Relaxed point defects in Tl2SnO3 (Pnma)

Each is one defect in a periodic cell, named by the atoms that it adds and removes. Nearby atoms may have rearranged, and its site needn't be the most stable one. Unless it was free, the lattice is the bulk crystal's, which may come from another functional.

One O vacancy (O35Sn12Tl24, charge +2), loosely relaxed in r2SCAN:
71
Lattice="0 0 -10.1804 0 -12.0627 0 -12.8431 0 0" pbc="T T T"
O -5.659 -11.055 -10.081
O -5.664 -7.026 -10.096
O -5.66 -3.023 -10.1
Sn -5.123 -9.031 -10.031
Sn -5.091 -5.025 -10.05
Sn -5.121 -1.014 -10.031
O -8.84 -11.066 -8.705
O -8.861 -7.033 -8.714
O -8.851 -3.026 -8.706
Tl -11.297 -11.068 -8.604
Tl -11.293 -7.016 -8.518
Tl -11.288 -3.026 -8.511
O -4.324 -9.038 -8.253
O -4.249 -5.021 -8.284
O -4.328 -1.005 -8.25
Tl -1.885 -9.112 -8.15
Tl -1.816 -5.031 -8.085
Tl -1.888 -0.944 -8.148
Tl -8.212 -9.059 -7.269
Tl -8.202 -1.002 -7.259
Tl -8.26 -5.032 -7.222
O -10.73 -9.186 -7.018
O -10.756 -5.022 -6.97
O -10.718 -0.881 -7.004
Tl -5.043 -11.052 -6.841
Tl -4.86 -7.03 -6.795
Tl -4.859 -3.019 -6.794
O -2.576 -11.056 -6.609
O -2.315 -7.178 -6.603
O -2.314 -2.887 -6.605
Sn -11.393 -8.935 -5.236
Sn -11.551 -5.027 -5.197
Sn -11.4 -1.119 -5.228
O -12.099 -7.059 -5.149
O -12.101 -2.996 -5.135
O -0.522 -9.357 -5.032
Sn -1.305 -7.078 -4.962
O -0.782 -5.03 -5.009
Sn -1.307 -2.983 -4.962
O -0.531 -0.697 -5.039
Sn -1.622 -11.056 -4.943
O -10.407 -9.197 -3.611
O -10.507 -5.03 -3.557
O -10.429 -0.827 -3.599
Tl -7.884 -9.061 -3.367
Tl -7.976 -5.024 -3.384
Tl -7.904 -0.993 -3.359
O -2.326 -11.057 -3.159
O -2.069 -7.178 -3.195
O -2.074 -2.881 -3.195
Tl -4.581 -7.048 -2.953
Tl -4.764 -11.056 -2.881
Tl -4.585 -2.996 -2.948
Tl -10.967 -11.04 -2.008
Tl -10.98 -7.048 -2.049
Tl -10.99 -3.008 -2.05
O -8.535 -11.058 -1.904
O -8.554 -7.052 -1.914
O -8.566 -3.011 -1.906
Tl -1.544 -5.028 -1.726
Tl -1.584 -9.113 -1.636
Tl -1.58 -0.941 -1.639
O -4.037 -9.045 -1.473
O -3.981 -5.023 -1.484
O -4.029 -0.995 -1.47
Sn -7.725 -11.06 -0.129
O -7.195 -9.042 -0.061
Sn -7.738 -7.027 -0.138
O -7.179 -5.027 -0.097
Sn -7.736 -3.028 -0.136
O -7.192 -1.013 -0.071

One O vacancy (O35Sn12Tl24, charge +1, atomic moments summing to 0.6 μB), loosely relaxed in r2SCAN:
71
Lattice="0 0 -10.1804 0 -12.0627 0 -12.8431 0 0" pbc="T T T"
O -5.659 -11.055 -10.088
O -5.662 -7.027 -10.101
Sn -5.093 -5.025 -10.051
O -5.659 -3.022 -10.104
Sn -5.122 -9.031 -10.033
Sn -5.12 -1.013 -10.033
O -8.832 -11.066 -8.695
O -8.848 -7.025 -8.709
O -8.841 -3.032 -8.705
Tl -11.286 -11.057 -8.539
Tl -11.296 -7.021 -8.487
Tl -11.291 -3.019 -8.487
O -4.324 -9.034 -8.255
O -4.257 -5.02 -8.285
O -4.327 -1.007 -8.252
Tl -1.883 -9.102 -8.116
Tl -1.808 -5.027 -8.077
Tl -1.884 -0.956 -8.113
Tl -8.232 -9.044 -7.244
Tl -8.261 -5.03 -7.218
Tl -8.228 -1.015 -7.238
O -10.708 -9.088 -7.027
O -10.733 -5.021 -6.974
O -10.704 -0.96 -7.02
Tl -5.031 -11.051 -6.831
Tl -4.842 -7.022 -6.783
Tl -4.841 -3.023 -6.782
O -2.584 -11.062 -6.583
O -2.325 -7.122 -6.6
O -2.322 -2.939 -6.598
Sn -11.45 -9.077 -5.232
O -12.066 -7.097 -5.157
Sn -11.534 -5.029 -5.202
Sn -11.451 -0.978 -5.228
O -12.064 -2.96 -5.146
O -0.653 -9.245 -5.022
Sn -1.276 -7.081 -4.966
O -0.75 -5.03 -5.013
Sn -1.275 -2.979 -4.963
O -0.655 -0.813 -5.027
Sn -1.571 -11.061 -4.939
O -10.401 -9.098 -3.595
O -10.482 -5.029 -3.565
O -10.403 -0.936 -3.591
Tl -7.917 -9.052 -3.38
Tl -7.98 -5.027 -3.389
Tl -7.921 -1.006 -3.375
O -2.311 -11.064 -3.158
O -2.083 -7.123 -3.203
O -2.083 -2.934 -3.2
Tl -4.572 -7.038 -2.966
Tl -4.572 -3.005 -2.963
Tl -4.74 -11.056 -2.896
Tl -10.968 -11.051 -2.075
Tl -10.991 -7.054 -2.085
Tl -10.996 -2.998 -2.089
O -8.535 -11.06 -1.905
O -8.546 -7.047 -1.914
O -8.552 -3.016 -1.91
Tl -1.581 -9.092 -1.664
Tl -1.531 -5.028 -1.737
Tl -1.578 -0.965 -1.663
O -4.038 -9.041 -1.476
O -3.986 -5.022 -1.485
O -4.032 -1 -1.473
Sn -7.731 -11.06 -0.127
O -7.195 -9.043 -0.057
Sn -7.739 -7.028 -0.138
O -7.177 -5.027 -0.095
Sn -7.736 -3.027 -0.137
O -7.192 -1.011 -0.067

One Tl vacancy (O36Sn12Tl23, charge -1), loosely relaxed in r2SCAN:
71
Lattice="0 0 -10.1804 0 -12.0627 0 -12.8431 0 0" pbc="T T T"
O -7.193 -9.041 -10.15
O -7.19 -1.016 -10.155
O -5.665 -11.058 -10.061
O -5.647 -7.037 -10.11
O -5.644 -3.018 -10.11
Sn -5.12 -9.056 -10.022
Sn -5.104 -5.029 -10.034
Sn -5.117 -0.998 -10.026
O -8.872 -11.065 -8.749
O -8.842 -7.025 -8.678
O -8.838 -3.034 -8.672
Tl -11.309 -11.06 -8.541
Tl -11.314 -7.037 -8.456
Tl -11.311 -3.006 -8.45
O -4.285 -9.036 -8.256
O -4.305 -5.025 -8.252
O -4.282 -1.008 -8.26
Tl -1.838 -9.056 -8.03
Tl -1.862 -5.028 -8.045
Tl -1.837 -1 -8.032
Tl -8.285 -9.079 -7.253
Tl -8.262 -5.031 -7.208
Tl -8.276 -0.976 -7.25
O -10.738 -9.089 -7.045
O -10.68 -5.022 -7.013
O -10.725 -0.954 -7.032
Tl -4.859 -11.056 -6.77
Tl -4.894 -7.047 -6.774
Tl -4.892 -3 -6.777
O -2.435 -7.043 -6.558
O -2.432 -3.013 -6.559
O -2.379 -11.063 -6.527
O -12.136 -7.018 -5.396
O -12.132 -3.027 -5.395
Sn -11.553 -5.024 -5.265
O -12.053 -11.053 -5.202
Sn -11.507 -9.031 -5.245
Sn -11.504 -1.01 -5.236
Sn -1.319 -7.04 -4.954
Sn -1.316 -3.006 -4.955
Sn -1.268 -11.056 -4.913
O -0.739 -9.043 -4.94
O -0.782 -5.023 -4.905
O -0.736 -1.005 -4.931
O -10.375 -8.772 -3.704
O -10.383 -1.266 -3.685
O -10.507 -5.023 -3.619
Tl -8.018 -9.078 -3.426
Tl -8.026 -5.027 -3.399
Tl -8.022 -0.98 -3.42
O -2.14 -7.063 -3.181
O -2.139 -2.998 -3.182
O -2.1 -11.059 -3.148
Tl -4.587 -11.052 -2.968
Tl -4.6 -7.041 -2.942
Tl -4.598 -3.009 -2.944
Tl -10.98 -7.073 -2.124
Tl -10.986 -2.981 -2.115
O -8.299 -11.057 -2.014
O -8.524 -7.029 -1.885
O -8.53 -3.034 -1.879
Tl -1.545 -9.054 -1.694
Tl -1.531 -5.029 -1.737
Tl -1.545 -1.003 -1.697
O -4.032 -9.051 -1.467
O -4.005 -5.024 -1.468
O -4.031 -0.995 -1.472
Sn -7.754 -11.061 -0.17
Sn -7.736 -7.037 -0.106
Sn -7.734 -3.019 -0.102
O -7.177 -5.028 -0.018

One Sn vacancy (O36Sn11Tl24, charge -4), loosely relaxed in r2SCAN:
71
Lattice="0 0 -10.1804 0 -12.0627 0 -12.8431 0 0" pbc="T T T"
Sn -5.242 -9.11 -10.02
Sn -5.243 -0.933 -10.026
Sn -5.199 -5.025 -9.891
O -5.734 -7.022 -9.794
O -5.728 -3.026 -9.826
O -9.08 -6.988 -8.914
O -9.07 -3.068 -8.903
Tl -11.487 -11.062 -8.568
Tl -11.483 -7.042 -8.594
Tl -11.475 -3.008 -8.585
O -9.22 -11.062 -8.507
O -4.453 -9.124 -8.196
O -4.451 -0.929 -8.203
O -4.376 -5.014 -8.108
Tl -2.009 -9.137 -7.927
Tl -1.971 -5.021 -7.905
Tl -2.009 -0.925 -7.929
Tl -8.371 -9.19 -7.501
Tl -8.367 -0.864 -7.495
Tl -8.442 -5.032 -7.427
O -10.949 -8.952 -7.127
O -10.872 -5.026 -7.073
O -10.944 -1.098 -7.116
Tl -5.075 -7.112 -6.775
Tl -5.07 -2.934 -6.766
Tl -5.031 -11.059 -6.671
O -2.514 -7.098 -6.472
O -2.511 -2.951 -6.463
O -2.523 -11.067 -6.299
Sn -11.522 -9.039 -5.268
Sn -11.585 -5.026 -5.255
Sn -11.519 -1.008 -5.257
O -12.08 -11.056 -5.225
O -12.135 -7.018 -5.147
O -0.849 -5.025 -5.076
O -12.132 -3.033 -5.142
O -0.76 -9.044 -4.927
Sn -1.349 -7.05 -4.903
Sn -1.345 -3 -4.894
O -0.754 -1.007 -4.908
Sn -1.288 -11.058 -4.771
Tl -7.718 -8.963 -3.903
Tl -7.719 -1.103 -3.893
O -10.228 -8.891 -3.837
O -10.232 -1.163 -3.821
O -10.419 -5.026 -3.69
Tl -7.92 -5.021 -3.509
O -2.115 -6.985 -3.111
O -2.114 -3.073 -3.103
O -7.321 -11.064 -2.925
O -1.777 -11.052 -2.897
Tl -4.608 -6.921 -2.912
Tl -4.608 -3.123 -2.904
Tl -4.867 -11.051 -2.816
Tl -10.802 -7.172 -2.246
Tl -10.818 -2.886 -2.239
O -8.388 -7.01 -2.023
O -8.407 -3.04 -2.014
Tl -1.564 -5.03 -1.589
Tl -1.693 -8.998 -1.511
Tl -1.689 -1.042 -1.508
O -4.118 -8.667 -1.41
O -4.115 -1.36 -1.418
O -4.032 -5.028 -1.288
Tl -8.841 -11.053 -0.966
O -5.047 -11.052 -0.264
Sn -7.751 -7.087 -0.175
Sn -7.751 -2.963 -0.172
O -7.236 -5.026 -0.104
O -7.258 -9.078 -0.05
O -7.26 -0.97 -0.046

One Sn vacancy (O36Sn11Tl24, charge -3, atomic moments summing to 0.8 μB), relaxed in r2SCAN:
71
Lattice="0 0 -10.1804 0 -12.0627 0 -12.8431 0 0" pbc="T T T"
Sn -5.21 -9.105 -10.013
Sn -5.21 -0.948 -10.016
Sn -5.184 -5.028 -9.908
O -5.714 -3.028 -9.852
O -5.719 -7.026 -9.83
O -9.022 -7.017 -8.867
O -9.014 -3.042 -8.859
O -9.285 -11.066 -8.826
Tl -11.602 -11.059 -8.591
Tl -11.455 -7.049 -8.576
Tl -11.45 -2.994 -8.569
O -4.419 -9.116 -8.199
O -4.415 -0.941 -8.203
O -4.369 -5.018 -8.122
Tl -1.986 -9.107 -7.934
Tl -1.961 -5.022 -7.909
Tl -1.983 -0.951 -7.936
Tl -8.411 -9.222 -7.553
Tl -8.406 -0.834 -7.551
Tl -8.418 -5.031 -7.39
O -10.939 -9.028 -7.126
O -10.844 -5.019 -7.078
O -10.936 -1.014 -7.117
Tl -5.048 -7.1 -6.771
Tl -5.042 -2.949 -6.762
Tl -4.991 -11.06 -6.677
O -2.515 -7.084 -6.466
O -2.511 -2.963 -6.459
O -2.501 -11.065 -6.342
Sn -11.537 -9.044 -5.266
Sn -11.58 -5.023 -5.268
Sn -11.533 -0.998 -5.258
O -12.094 -11.054 -5.19
O -12.136 -7.021 -5.198
O -12.133 -3.025 -5.193
O -0.833 -5.023 -5.047
O -0.767 -9.042 -4.911
Sn -1.348 -7.044 -4.9
Sn -1.344 -3.002 -4.892
O -0.761 -1.005 -4.893
Sn -1.308 -11.056 -4.785
Tl -7.816 -8.922 -3.864
Tl -7.814 -1.132 -3.86
O -10.271 -8.868 -3.811
O -10.27 -1.179 -3.801
O -10.418 -5.024 -3.699
Tl -7.919 -5.022 -3.484
O -2.113 -6.99 -3.107
O -2.114 -3.066 -3.101
O -1.93 -11.052 -2.947
Tl -4.598 -6.935 -2.913
Tl -4.599 -3.112 -2.907
O -7.479 -11.059 -2.754
Tl -4.847 -11.054 -2.766
Tl -10.845 -7.134 -2.232
Tl -10.85 -2.918 -2.227
O -8.405 -7.039 -2.011
O -8.414 -3.014 -2.005
Tl -1.556 -5.028 -1.591
Tl -1.67 -9.009 -1.542
Tl -1.666 -1.034 -1.541
O -4.099 -8.711 -1.423
O -4.096 -1.327 -1.428
O -4.029 -5.03 -1.31
Tl -8.587 -11.06 -0.828
O -5.114 -11.057 -0.255
Sn -7.739 -7.087 -0.171
Sn -7.739 -2.97 -0.169
O -7.23 -5.029 -0.118
O -7.239 -9.085 -0.019
O -7.238 -0.97 -0.015

One interstitial O atom (O37Sn12Tl24, charge -2), loosely relaxed in r2SCAN:
73
Lattice="0 0 -10.1804 0 -12.0627 0 -12.8431 0 0" pbc="T T T"
O -7.196 -5.041 -10.152
Sn -5.11 -1.019 -10.157
Sn -5.112 -5.037 -10.095
O -5.674 -3.028 -9.98
O -8.579 -11.084 -8.654
O -8.734 -7.103 -8.674
O -8.816 -2.95 -8.648
O -4.5 -9.07 -8.35
O -4.223 -5.139 -8.364
O -4.323 -0.943 -8.375
Tl -11.227 -10.918 -8.323
Tl -11.202 -7.287 -8.283
Tl -11.28 -2.865 -8.325
Tl -1.858 -9.218 -8.149
Tl -1.765 -5.201 -8.113
Tl -1.849 -0.773 -8.064
Tl -7.999 -9.067 -7.165
Tl -8.238 -5.056 -7.235
O -10.679 -5.03 -7.051
Tl -8.195 -0.961 -7.13
Tl -4.803 -3.026 -6.968
Tl -5.014 -11.069 -6.833
Tl -4.83 -7.118 -6.831
O -2.341 -3.038 -6.82
O -10.609 -0.839 -6.801
O -10.299 -9.109 -6.723
O -0.072 -10.073 -6.568
O -2.382 -7.237 -6.586
O -2.686 -11.014 -6.45
O -12.141 -7.115 -5.452
Sn -11.577 -5.094 -5.319
O -12.073 -3.036 -5.277
O -0.741 -0.963 -5.344
Sn -11.603 -9.181 -5.216
O -0.799 -5.049 -5.169
Sn -1.294 -2.986 -5.173
Sn -1.24 -10.953 -5.071
Sn -11.52 -0.987 -5.076
Sn -1.323 -7.098 -4.947
O -11.982 -11.156 -4.423
O -0.774 -8.98 -4.327
O -10.556 -5.119 -3.652
O -10.539 -8.896 -3.547
Tl -8.137 -9.028 -3.438
Tl -8.085 -5.074 -3.421
O -2.144 -2.966 -3.414
O -10.481 -1.293 -3.441
O -2.147 -11.23 -3.312
Tl -8.065 -1.087 -3.318
O -2.239 -6.805 -3.233
Tl -4.541 -11.101 -3.135
Tl -4.592 -2.988 -3.142
Tl -4.639 -7.001 -3.04
Tl -11.105 -7.056 -2.083
O -8.619 -11.067 -1.96
Tl -11.135 -10.985 -2.048
Tl -11.047 -3.175 -2.026
Tl -1.515 -9.105 -1.867
O -8.639 -6.982 -1.893
O -8.584 -3.162 -1.851
Tl -1.55 -1.014 -1.859
Tl -1.632 -4.923 -1.807
O -4.043 -9.054 -1.648
O -4.109 -4.914 -1.583
O -4.018 -1.111 -1.591
O -7.184 -9.054 -0.252
O -7.178 -1.043 -0.294
Sn -7.731 -11.074 -0.223
Sn -7.736 -7.053 -0.167
O -5.65 -11.084 -0.141
O -5.648 -7.037 -0.129
Sn -7.745 -3.034 -0.094
Sn -5.111 -9.068 -0.014

One interstitial O atom (O37Sn12Tl24, charge -1, atomic moments summing to 0.9 μB), relaxed in r2SCAN:
73
Lattice="0 0 -10.1804 0 -12.0627 0 -12.8431 0 0" pbc="T T T"
O -7.196 -5.047 -10.127
Sn -5.111 -5.039 -10.091
Sn -5.117 -1.014 -10.15
O -5.671 -3.024 -9.981
O -8.645 -11.057 -8.659
O -8.698 -7.146 -8.624
O -8.79 -2.937 -8.61
O -4.414 -9.089 -8.389
O -4.232 -5.147 -8.353
O -4.33 -0.917 -8.363
Tl -11.224 -10.951 -8.293
Tl -11.188 -7.247 -8.29
Tl -11.261 -2.879 -8.318
Tl -1.814 -9.163 -8.176
Tl -1.769 -5.187 -8.119
Tl -1.846 -0.821 -8.106
Tl -8.028 -9.109 -7.176
Tl -8.216 -5.046 -7.199
Tl -8.185 -0.943 -7.121
O -10.666 -5.031 -7.034
Tl -4.809 -3.033 -6.955
Tl -4.96 -11.031 -6.887
O -10.305 -9.151 -6.75
Tl -4.821 -7.129 -6.848
O -2.341 -3.033 -6.821
O -10.595 -0.814 -6.784
O -0.057 -10.075 -6.592
O -2.378 -7.247 -6.591
O -2.655 -10.988 -6.545
O -12.132 -7.122 -5.443
O -0.743 -0.956 -5.368
Sn -11.571 -5.091 -5.304
O -12.069 -3.029 -5.255
Sn -11.606 -9.186 -5.215
O -0.793 -5.05 -5.17
Sn -1.294 -2.985 -5.173
Sn -1.249 -10.955 -5.108
Sn -11.525 -0.985 -5.064
Sn -1.32 -7.095 -4.949
O -12.007 -11.152 -4.424
O -0.78 -8.992 -4.355
O -10.514 -8.927 -3.561
O -10.559 -5.123 -3.633
O -2.218 -11.221 -3.38
Tl -8.116 -9.022 -3.403
Tl -8.086 -5.079 -3.393
O -2.143 -2.955 -3.414
O -10.498 -1.25 -3.411
Tl -8.074 -1.093 -3.303
O -2.225 -6.829 -3.225
Tl -4.591 -11.113 -3.148
Tl -4.636 -6.989 -3.055
Tl -4.595 -2.989 -3.139
Tl -11.135 -10.985 -2.055
Tl -11.114 -7.07 -2.087
Tl -11.054 -3.172 -2.008
O -8.64 -11.056 -1.947
Tl -1.552 -9.126 -1.911
O -8.651 -7 -1.861
Tl -1.57 -0.987 -1.888
Tl -1.629 -4.919 -1.801
O -8.584 -3.153 -1.831
O -4.063 -9.08 -1.684
O -4.11 -4.922 -1.58
O -4.038 -1.078 -1.594
O -7.191 -1.033 -0.256
Sn -7.742 -11.071 -0.213
O -7.183 -9.06 -0.232
O -5.663 -11.081 -0.12
Sn -7.733 -7.058 -0.141
O -5.644 -7.046 -0.123
Sn -7.743 -3.036 -0.073
Sn -5.106 -9.072 -0.032

One interstitial Tl atom (O36Sn12Tl25, charge +3), loosely relaxed in r2SCAN:
73
Lattice="0 0 -10.1804 0 -12.0627 0 -12.8431 0 0" pbc="T T T"
O -7.19 -5.029 -10.172
O -5.643 -11.053 -10.095
Sn -5.105 -9.037 -10.095
Sn -5.11 -5.029 -10.11
O -7.188 -0.998 -10.147
Sn -5.103 -1.006 -10.084
O -8.764 -11.043 -8.541
O -8.707 -7.069 -8.508
O -8.734 -3.024 -8.547
O -4.196 -9.002 -8.367
Tl -11.173 -6.981 -8.37
O -4.226 -5.033 -8.367
Tl -11.194 -3.047 -8.351
O -4.203 -1.026 -8.35
Tl -10.981 -11.073 -8.135
Tl -1.782 -5.04 -8.12
Tl -1.826 -1.088 -8.059
Tl -1.833 -8.947 -8.042
Tl -8.107 -8.981 -7.067
Tl -8.143 -5.013 -7.054
Tl -8.091 -1.097 -7.083
Tl -4.806 -11.049 -6.899
O -10.595 -9.193 -6.891
Tl -4.858 -6.991 -6.876
Tl -4.822 -3.058 -6.858
O -10.609 -0.894 -6.883
O -10.611 -5.005 -6.849
O -2.335 -11.059 -6.697
O -2.363 -7.058 -6.586
O -2.322 -3 -6.603
O -12.104 -11.063 -5.232
Sn -11.535 -9.07 -5.153
O -12.077 -7.063 -5.212
Sn -11.515 -5.039 -5.122
O -12.066 -3.006 -5.147
Sn -11.536 -0.993 -5.138
Sn -1.333 -11.063 -5.029
O -0.767 -9.065 -4.921
Sn -1.302 -7.054 -4.948
O -0.767 -5.036 -4.876
Sn -1.297 -3.014 -4.942
O -0.768 -0.997 -4.923
O -10.49 -9.099 -3.509
O -10.474 -0.933 -3.504
O -10.571 -5.077 -3.418
O -2.306 -11.043 -3.314
Tl -8.005 -8.986 -3.252
Tl -8.105 -5.061 -3.252
Tl -7.992 -1.066 -3.279
O -2.197 -7.208 -3.186
O -2.186 -2.892 -3.184
Tl -4.772 -11.073 -3.063
Tl -4.724 -6.967 -3.064
Tl -4.738 -3.05 -3.049
Tl -10.904 -11.062 -2.124
Tl -11.115 -7.089 -1.986
Tl -11.07 -3.006 -1.979
Tl -1.82 -9.094 -1.933
Tl -1.775 -0.987 -1.895
O -8.585 -11.073 -1.801
O -8.617 -3.012 -1.792
O -8.696 -7.054 -1.736
Tl -1.641 -5.007 -1.698
O -4.103 -9.073 -1.616
O -4.103 -5.036 -1.609
O -4.101 -0.936 -1.598
Sn -7.726 -11.058 -0.047
Tl -0.326 -10.99 -0.018
O -7.188 -9.057 -0.003
Sn -7.748 -7.037 -0.03
O -5.656 -7.044 -0.016
Sn -7.739 -3.023 -0.048
O -5.646 -3.008 -0.015

One interstitial Tl atom (O36Sn12Tl25, charge +1), loosely relaxed in r2SCAN:
73
Lattice="0 0 -10.1804 0 -12.0627 0 -12.8431 0 0" pbc="T T T"
Sn -7.717 -11.061 -10.15
O -5.655 -7.037 -10.172
Tl -0.558 -11.061 -10.117
Sn -5.098 -9.039 -10.119
O -7.19 -5.029 -10.124
Sn -5.106 -5.029 -10.126
Sn -5.098 -1.013 -10.13
O -5.631 -11.058 -10.036
O -8.732 -7.061 -8.519
O -8.719 -3.003 -8.513
O -8.651 -11.067 -8.431
O -4.189 -8.99 -8.389
O -4.182 -5.019 -8.408
O -4.19 -1.065 -8.4
Tl -11.175 -7.032 -8.294
Tl -11.165 -3.015 -8.29
Tl -1.728 -5.011 -8.202
Tl -10.996 -11.051 -8.083
Tl -1.802 -8.935 -8.09
Tl -1.806 -1.139 -8.09
Tl -8.142 -5.036 -7.057
Tl -4.787 -11.064 -6.962
Tl -8.086 -8.987 -6.996
Tl -8.093 -1.071 -6.99
Tl -4.797 -6.986 -6.91
Tl -4.815 -3.057 -6.911
O -2.289 -11.076 -6.777
O -10.555 -9.03 -6.77
O -10.608 -5.027 -6.812
O -10.56 -1.012 -6.769
O -2.318 -7.006 -6.707
O -2.344 -3.039 -6.672
O -12.086 -11.06 -5.157
Sn -1.324 -11.062 -5.081
Sn -11.529 -9.049 -5.076
O -0.777 -9.044 -5.064
Sn -11.504 -5.028 -5.081
O -0.745 -5.03 -5.086
Sn -11.527 -1.005 -5.071
O -12.067 -7.044 -5.011
Sn -1.309 -7.023 -5.036
O -12.066 -3.012 -5.019
Sn -1.308 -3.038 -5.018
O -0.776 -1.015 -5.023
O -2.278 -11.053 -3.375
O -10.532 -9.103 -3.398
O -2.29 -7.011 -3.351
O -10.534 -5.024 -3.39
O -10.524 -0.947 -3.398
O -2.27 -3.076 -3.322
Tl -8.045 -9.04 -3.202
Tl -8.077 -5.031 -3.225
Tl -8.038 -1.026 -3.194
Tl -4.742 -11.048 -3.137
Tl -4.759 -7.014 -3.105
Tl -4.749 -3.048 -3.104
Tl -10.968 -11.06 -1.998
Tl -1.748 -8.97 -2.018
Tl -1.751 -1.084 -2.021
Tl -11.101 -7.032 -1.924
Tl -11.104 -3.02 -1.921
Tl -1.68 -5.05 -1.81
O -8.623 -11.062 -1.706
O -8.644 -7.035 -1.746
O -8.651 -3.035 -1.742
O -4.141 -0.979 -1.653
O -4.137 -9.06 -1.64
O -4.127 -5.032 -1.635
O -7.181 -9.054 -0.005
Sn -7.739 -7.038 -0.019
Sn -7.736 -3.02 -0.019
O -5.652 -3.019 -0.014
O -7.181 -1.004 -0.017

One interstitial Tl atom (O36Sn12Tl25, charge +2, atomic moments summing to 0.8 μB), loosely relaxed in r2SCAN:
73
Lattice="0 0 -10.1804 0 -12.0627 0 -12.8431 0 0" pbc="T T T"
O -7.189 -5.03 -10.157
O -5.635 -11.056 -10.077
Tl -0.494 -11.048 -10.122
Sn -5.104 -9.038 -10.106
Sn -5.108 -5.03 -10.109
O -7.184 -1.004 -10.143
Sn -5.103 -1.012 -10.096
O -8.742 -3.024 -8.551
O -8.689 -11.048 -8.485
O -8.722 -7.059 -8.522
O -4.214 -9.001 -8.365
O -4.238 -5.031 -8.36
O -4.221 -1.04 -8.352
Tl -11.181 -7.008 -8.321
Tl -11.195 -3.033 -8.325
Tl -1.787 -5.026 -8.161
Tl -10.982 -11.057 -8.114
Tl -1.84 -8.946 -8.053
Tl -1.84 -1.113 -8.053
Tl -8.145 -5.018 -7.07
Tl -8.097 -1.081 -7.061
Tl -8.1 -8.995 -7.041
Tl -4.815 -11.053 -6.903
Tl -4.84 -7.001 -6.864
Tl -4.834 -3.052 -6.851
O -10.56 -9.082 -6.835
O -10.604 -5.014 -6.847
O -10.575 -0.976 -6.842
O -2.321 -11.058 -6.717
O -2.353 -7.021 -6.636
O -2.346 -3.04 -6.626
O -12.093 -11.058 -5.231
O -12.074 -7.05 -5.182
Sn -11.526 -9.053 -5.124
Sn -11.507 -5.031 -5.119
O -12.068 -3.009 -5.132
Sn -11.526 -1.002 -5.125
Sn -1.325 -11.061 -5.04
Sn -1.306 -7.031 -4.989
Sn -1.301 -3.03 -4.977
O -0.768 -1.005 -4.955
O -0.768 -9.052 -4.944
O -0.747 -5.033 -4.932
O -10.508 -9.088 -3.46
O -10.502 -0.946 -3.465
O -10.545 -5.05 -3.422
O -2.29 -11.057 -3.33
O -2.245 -7.065 -3.266
Tl -8.075 -5.048 -3.252
Tl -8.015 -1.039 -3.272
Tl -8.019 -9.015 -3.241
O -2.222 -3.013 -3.249
Tl -4.745 -11.062 -3.085
Tl -4.724 -6.99 -3.064
Tl -4.721 -3.054 -3.056
Tl -10.931 -11.062 -2.055
Tl -1.765 -9.012 -1.994
Tl -11.102 -7.054 -1.957
Tl -11.067 -3.01 -1.957
Tl -1.756 -1.051 -1.973
O -8.587 -11.07 -1.766
O -8.669 -7.048 -1.753
Tl -1.63 -5.033 -1.756
O -8.616 -3.016 -1.789
O -4.114 -9.065 -1.623
O -4.085 -5.036 -1.594
O -4.116 -0.966 -1.611
Sn -7.717 -11.061 -0.013
O -7.185 -9.053 -0.003
Sn -7.743 -7.036 -0.033
O -5.656 -7.04 -0.02
Sn -7.736 -3.022 -0.046
O -5.648 -3.015 -0.028

One interstitial Sn atom (O36Sn13Tl24, charge +2), loosely relaxed in r2SCAN:
73
Lattice="0 0 -10.1804 0 -12.0627 0 -12.8431 0 0" pbc="T T T"
O -7.166 -5.034 -10.173
Sn -5.105 -5.033 -10.034
Sn -5.23 -9.091 -9.902
Sn -5.23 -0.973 -9.907
O -5.862 -11.065 -9.614
O -8.881 -7.08 -8.813
O -8.87 -2.988 -8.803
O -8.977 -11.067 -8.693
Tl -11.354 -7.084 -8.597
Tl -11.343 -2.962 -8.59
Tl -11.436 -11.059 -8.47
O -4.301 -5.025 -8.264
O -4.355 -8.976 -8.166
O -4.351 -1.09 -8.173
Tl -1.895 -9.106 -7.971
Tl -1.824 -5.024 -7.974
Tl -1.896 -0.956 -7.973
Tl -8.331 -5.036 -7.329
Tl -8.364 -9.038 -7.24
O -10.821 -5.029 -7.176
Tl -8.354 -1.022 -7.236
O -10.803 -9.047 -7.001
O -10.79 -0.992 -6.993
Tl -4.98 -11.065 -6.778
Tl -4.877 -6.99 -6.688
Tl -4.879 -3.065 -6.686
O -2.403 -7.138 -6.501
O -2.409 -2.913 -6.492
O -2.438 -11.062 -6.36
Sn -11.531 -5.027 -5.365
O -12.122 -11.058 -5.172
Sn -11.531 -9.052 -5.193
O -12.088 -7.046 -5.181
O -12.089 -3.006 -5.2
Sn -11.529 -1 -5.19
O -0.759 -5.028 -5.115
Sn -1.3 -7.022 -4.91
Sn -1.297 -3.034 -4.907
Sn -1.322 -11.06 -4.766
O -0.73 -9.05 -4.596
O -0.728 -1.005 -4.588
O -10.305 -5.019 -3.833
O -10.397 -9.031 -3.601
Tl -7.816 -5.026 -3.573
O -10.408 -1.017 -3.589
Tl -7.944 -9.067 -3.401
Tl -7.953 -0.999 -3.394
Tl -4.95 -11.06 -3.303
O -2.352 -11.058 -3.063
O -2.059 -6.901 -3.106
O -2.045 -3.168 -3.097
Tl -4.508 -7.13 -2.852
Tl -4.498 -2.934 -2.852
Tl -10.839 -6.895 -2.261
Tl -10.844 -3.161 -2.253
Tl -10.956 -11.051 -2.148
O -8.461 -6.955 -2.028
O -8.471 -3.116 -2.019
O -8.575 -11.064 -1.909
Tl -0.817 -8.529 -1.792
Tl -0.815 -1.509 -1.806
O -4.059 -5.034 -1.51
Tl -1.585 -5.037 -1.531
O -4.049 -9.5 -1.269
O -4.051 -0.553 -1.273
Sn -2.645 -11.059 -0.993
O -7.232 -9.064 -0.22
Sn -7.738 -7.031 -0.214
Sn -7.736 -3.036 -0.21
O -7.233 -1.003 -0.222
Sn -7.851 -11.065 -0.091
O -5.635 -2.985 -0.052
O -5.637 -7.081 -0.042
